Relaxed surfaces of MoTe2As2 (P63/mmc)

Miller indices refer to the conventional cell with roughly a = 3.6 Å, c = 23.8 Å. A slab's termination, or an adsorbate's site, needn't be the most stable one. Unless it was free, the lattice is the bulk crystal's, which may come from another functional.

A (0001) slab (4 As, 2 Mo and 4 Te atoms), relaxed in r2SCAN+rVV10 with the first 5 atoms held:
10
Lattice="3.5645 0 0 -1.7822 3.0869 0 0 0 34.891" pbc="T T F"
As 0 2.058 14.338
As 1.782 1.029 15.708
Te 0 0 19.184
Mo 0 2.058 20.969
Te 0 0 22.755
Te 0 0 7.29
Mo 1.782 1.029 9.076
Te 0 0 10.862
As 1.782 1.029 26.231
As 0 2.058 27.601

A (11-22) slab (28 As, 14 Mo and 28 Te atoms), relaxed in r2SCAN+rVV10 with the first 24 atoms held:
70
Lattice="6.1738 0 0 0 24.0526 0 0 0 26.9179" pbc="T T F"
As 4.116 10.028 11.595
As 5.145 22.055 11.595
As 2.058 11.383 11.798
As 1.029 23.409 11.798
Te 3.087 2.794 12.313
Te 0 14.821 12.313
Mo 5.145 4.561 12.578
Mo 4.116 16.587 12.578
Te 3.087 6.327 12.842
Te 0 18.353 12.842
As 1.029 9.764 13.357
As 2.058 21.79 13.357
As 5.145 11.119 13.56
As 4.116 23.145 13.56
Te 0 2.53 14.076
Te 3.087 14.557 14.076
Mo 2.058 4.296 14.34
Mo 1.029 16.323 14.34
Te 0 6.062 14.605
Te 3.087 18.089 14.605
As 4.116 9.5 15.12
As 5.145 21.526 15.12
As 2.058 10.855 15.323
As 1.029 22.881 15.323
Te 3.605 17.401 6.456
Te 0.985 5.109 7.951
Mo 1.605 17.173 8.037
As 3.545 10.035 8.215
As 5.692 22.085 8.2
As 0.354 0.304 8.501
As 2.7 12.306 8.496
Te 3.234 3.18 8.809
Te 6.123 15.226 8.778
Te 3.231 6.761 9.234
Mo 3.741 17.037 9.171
Te 6.111 18.833 9.266
Mo 5.138 4.934 9.459
As 1.438 10.49 9.531
As 1.63 22.536 9.512
As 4.785 11.527 9.694
As 4.454 23.559 9.703
Te 3.045 14.968 10.625
Te 0.04 2.87 10.727
Mo 1.934 4.795 10.778
Mo 1.059 16.823 10.881
Te 3.05 18.701 11.096
Te 0.022 6.685 11.185
Te 6.152 14.198 15.733
Te 3.124 2.182 15.822
Mo 5.115 4.06 16.037
Mo 4.24 16.088 16.14
Te 6.134 18.013 16.191
Te 3.129 5.915 16.293
As 1.388 9.357 17.223
As 1.72 21.377 17.215
As 4.736 10.393 17.387
As 4.544 22.4 17.406
Mo 1.035 15.949 17.459
Te 0.063 2.051 17.652
Mo 2.433 3.846 17.747
Te 2.943 14.123 17.684
Te 0.051 5.657 18.14
Te 2.94 17.703 18.109
As 3.474 8.578 18.422
As 5.819 20.58 18.417
As 2.628 10.848 18.703
As 0.482 22.851 18.718
Mo 4.569 3.71 18.881
Te 5.189 15.774 18.967
Te 2.569 3.483 20.462

A (10-17) slab (40 As, 20 Mo and 40 Te atoms), relaxed in r2SCAN+rVV10 with the first 36 atoms held:
100
Lattice="7.1289 0 0 1.7822 32.1363 0 0 0 26.1211" pbc="T T F"
Te 1.782 22.762 10.717
Te 5.347 22.762 10.717
Te 1.782 5.656 11.86
Te 5.347 5.656 11.86
Te 3.564 10.376 11.976
Te 7.129 10.376 11.976
As 3.564 16.73 12.188
As 7.129 16.73 12.188
Mo 3.564 7.67 12.299
Mo 7.129 7.67 12.299
As 1.782 30.746 12.41
As 5.347 30.746 12.41
As 1.782 0.316 12.569
As 5.347 0.316 12.569
Mo 3.564 23.392 12.68
Mo 7.129 23.392 12.68
As 3.564 14.332 12.79
As 7.129 14.332 12.79
Te 3.564 20.687 13.002
Te 7.129 20.687 13.002
Te 1.782 25.406 13.119
Te 5.347 25.406 13.119
Te 3.564 3.581 14.145
Te 7.129 3.581 14.145
Te 1.782 8.3 14.261
Te 5.347 8.3 14.261
As 1.782 14.655 14.473
As 5.347 14.655 14.473
Mo 1.782 5.595 14.584
Mo 5.347 5.595 14.584
As 3.564 28.671 14.694
As 7.129 28.671 14.694
As 1.782 30.377 14.854
As 5.347 30.377 14.854
Mo 1.782 21.317 14.965
Mo 5.347 21.317 14.965
Te 5.347 13.062 6.364
Te 5.347 28.914 6.738
Te 1.783 9.935 7.226
Te 5.348 9.434 7.252
As 4.216 20.703 7.32
As 6.476 20.706 7.325
Te 1.783 28.36 7.354
Mo 3.899 11.562 7.974
Mo 6.795 11.563 7.974
As 1.783 5.204 8.112
As 5.347 5.168 8.132
As 3.556 3.593 8.232
As 7.139 3.593 8.232
As 3.631 18.478 8.222
As 7.063 18.48 8.222
Te 3.582 24.784 8.372
Te 7.113 24.786 8.371
Mo 4.041 27.339 8.375
Mo 6.652 27.341 8.377
Te 1.783 12.509 9.5
Te 3.529 7.739 9.599
Te 7.164 7.738 9.599
As 1.783 18.971 9.818
As 5.347 18.729 9.943
Mo 1.782 9.761 10.019
Mo 5.347 9.788 9.967
Te 5.348 12.51 9.995
As 1.782 0.934 10.161
As 5.347 0.933 10.157
Mo 5.347 25.449 10.431
Mo 1.783 25.489 10.394
As 3.566 2.61 10.534
As 7.128 2.61 10.534
As 5.347 16.345 10.521
As 1.782 16.536 10.466
Te 3.583 27.554 10.909
Te 7.112 27.554 10.911
As 5.347 12.29 15.064
Te 5.347 18.544 15.134
As 1.782 12.213 15.192
Te 1.782 18.582 15.263
Te 3.558 23.334 15.378
Te 7.135 23.333 15.378
Te 3.583 6.358 16.588
Te 7.11 6.358 16.588
Mo 3.921 3.782 16.695
Mo 6.773 3.782 16.696
As 3.646 12.655 16.78
As 7.047 12.655 16.78
Te 1.783 1.797 16.874
Mo 3.691 19.422 17.015
Mo 7.002 19.423 17.015
As 1.782 26.128 16.963
As 5.347 26.125 16.955
As 3.565 27.716 16.993
As 7.128 27.716 16.993
As 4.216 10.438 17.721
As 6.477 10.438 17.72
Te 1.782 21.248 17.714
Te 5.347 21.378 17.757
Te 5.347 2.235 18.259
Te 1.783 3.793 18.651
Te 3.907 17.593 18.786
Te 6.786 17.593 18.786

A (10-14) slab (40 As, 20 Mo and 40 Te atoms), relaxed in r2SCAN+rVV10 with the first 40 atoms held:
100
Lattice="7.1289 0 0 0 26.8009 0 0 0 28.2789" pbc="T T F"
As 1.782 20.03 12.138
As 5.347 20.03 12.138
Te 1.782 2.596 12.363
Te 5.347 2.596 12.363
Te 1.782 15.997 12.363
Te 5.347 15.997 12.363
Mo 0 0.537 12.454
Mo 3.564 0.537 12.454
As 1.782 7.846 12.77
As 5.347 7.846 12.77
As 0 6.156 13.052
As 3.564 6.156 13.052
Mo 1.782 13.464 13.367
Mo 5.347 13.464 13.367
Te 0 11.405 13.458
Te 3.564 11.405 13.458
Te 0 24.805 13.458
Te 3.564 24.805 13.458
As 0 20.772 13.683
As 3.564 20.772 13.683
As 0 18.608 14.878
As 3.564 18.608 14.878
Te 0 1.174 15.103
Te 3.564 1.174 15.103
Te 0 14.575 15.103
Te 3.564 14.575 15.103
Mo 1.782 25.916 15.194
Mo 5.347 25.916 15.194
As 0 6.423 15.509
As 3.564 6.423 15.509
As 1.782 4.733 15.791
As 5.347 4.733 15.791
Mo 0 12.042 16.107
Mo 3.564 12.042 16.107
Te 1.782 9.982 16.198
Te 5.347 9.982 16.198
Te 1.782 23.383 16.198
Te 5.347 23.383 16.198
As 1.782 19.35 16.423
As 5.347 19.35 16.423
Te 3.936 14.5 7.212
As 3.078 9.528 7.74
As 0.597 9.589 7.718
As 1.886 11.665 7.788
Te 0.219 14.478 7.945
Te 3.607 0.407 8.133
Te 7.089 0.404 8.135
As 4.113 24.268 8.054
As 6.575 24.262 8.052
Mo 2.424 15.804 8.952
Te 0.022 3.482 9.05
Te 3.544 3.488 9.06
Te 3.919 18.001 9.136
Mo 5.225 15.658 9.287
As 3.639 22.174 9.452
As 7.046 22.17 9.454
Te 0.252 17.345 9.693
Mo 1.784 1.618 9.842
Mo 5.347 1.637 9.828
As 0.049 9.34 10.157
As 3.55 9.329 10.176
As 1.794 7.626 10.338
As 5.363 7.631 10.253
Te 1.762 12.431 10.558
Te 5.358 12.891 10.588
Mo 0.271 14.697 10.712
Mo 3.238 14.608 10.811
Te 1.782 25.979 10.866
Te 5.347 26.016 10.894
As 1.779 22.438 11.076
As 5.342 22.375 11.185
As 5.345 17.029 17.393
As 1.775 16.973 17.498
Te 1.782 13.427 17.676
Te 5.349 13.386 17.655
Mo 3.592 24.848 17.702
Te 5.422 0.027 17.819
Mo 7.105 24.63 17.773
Te 1.715 26.782 17.821
As 1.799 5.339 18.276
As 0.178 3.398 18.436
As 3.396 3.39 18.442
As 5.349 4.976 18.362
Mo 1.786 10.992 18.69
Mo 5.347 10.968 18.709
Te 0.011 21.299 18.739
Te 3.57 20.926 18.907
Mo 2.076 23.129 18.97
Mo 5.068 23.12 18.978
As 3.637 17.23 19.124
As 7.047 17.259 19.123
Te 0.023 9.123 19.497
Te 3.544 9.119 19.495
As 1.783 3.881 20.296
Te 3.608 12.198 20.412
Te 7.092 12.199 20.408
Te 0.009 24.273 20.423
Te 3.574 24.796 20.434
As 4.115 15.116 20.5
As 6.58 15.132 20.5

A (10-14) slab (40 As, 20 Mo and 40 Te atoms), relaxed in r2SCAN+rVV10 with the first 40 atoms held:
100
Lattice="7.1289 0 0 0 26.8009 0 0 0 28.2789" pbc="T T F"
As 1.782 20.03 12.138
As 5.347 20.03 12.138
Te 1.782 2.596 12.363
Te 5.347 2.596 12.363
Te 1.782 15.997 12.363
Te 5.347 15.997 12.363
Mo 0 0.537 12.454
Mo 3.564 0.537 12.454
As 1.782 7.846 12.77
As 5.347 7.846 12.77
As 0 6.156 13.052
As 3.564 6.156 13.052
Mo 1.782 13.464 13.367
Mo 5.347 13.464 13.367
Te 0 11.405 13.458
Te 3.564 11.405 13.458
Te 0 24.805 13.458
Te 3.564 24.805 13.458
As 0 20.772 13.683
As 3.564 20.772 13.683
As 0 18.608 14.878
As 3.564 18.608 14.878
Te 0 1.174 15.103
Te 3.564 1.174 15.103
Te 0 14.575 15.103
Te 3.564 14.575 15.103
Mo 1.782 25.916 15.194
Mo 5.347 25.916 15.194
As 0 6.423 15.509
As 3.564 6.423 15.509
As 1.782 4.733 15.791
As 5.347 4.733 15.791
Mo 0 12.042 16.107
Mo 3.564 12.042 16.107
Te 1.782 9.982 16.198
Te 5.347 9.982 16.198
Te 1.782 23.383 16.198
Te 5.347 23.383 16.198
As 1.782 19.35 16.423
As 5.347 19.35 16.423
Te 3.935 14.501 7.219
As 3.075 9.53 7.737
As 0.594 9.585 7.717
As 1.878 11.661 7.781
Te 0.221 14.489 7.943
Te 3.605 0.41 8.134
Te 7.089 0.409 8.133
As 4.113 24.268 8.055
As 6.575 24.262 8.052
Mo 2.423 15.817 8.951
Te 0.021 3.484 9.053
Te 3.542 3.484 9.06
Te 3.918 18.011 9.138
Mo 5.227 15.665 9.289
As 3.639 22.175 9.453
As 7.047 22.17 9.454
Te 0.252 17.352 9.697
Mo 1.78 1.615 9.843
Mo 5.348 1.636 9.828
As 0.048 9.343 10.156
As 3.548 9.333 10.174
As 1.792 7.628 10.338
As 5.361 7.636 10.253
Te 1.76 12.435 10.558
Te 5.357 12.895 10.587
Mo 0.271 14.703 10.709
Mo 3.235 14.613 10.806
Te 1.782 25.978 10.865
Te 5.347 26.016 10.892
As 1.779 22.439 11.077
As 5.343 22.375 11.186
As 5.343 17.027 17.387
As 1.772 16.968 17.492
Te 1.782 13.417 17.682
Te 5.348 13.378 17.66
Mo 3.674 24.841 17.682
Mo 6.996 24.768 17.707
Te 5.404 0.122 17.818
Te 1.773 26.759 17.829
As 1.794 5.348 18.275
As 5.353 5.007 18.364
As 0.185 3.428 18.498
As 3.392 3.425 18.502
Mo 1.785 10.982 18.701
Mo 5.347 10.958 18.717
Te 0.114 21.151 18.825
Te 3.654 20.923 18.868
Mo 2.163 23.101 18.915
Mo 5.301 23.081 18.939
As 3.633 17.222 19.119
As 7.045 17.249 19.12
Te 0.023 9.115 19.504
Te 3.544 9.111 19.499
Te 0.152 24.326 20.344
As 1.786 3.958 20.356
Te 3.607 12.189 20.417
Te 7.09 12.189 20.414
Te 3.718 24.68 20.41
As 4.113 15.114 20.5
As 6.577 15.126 20.497
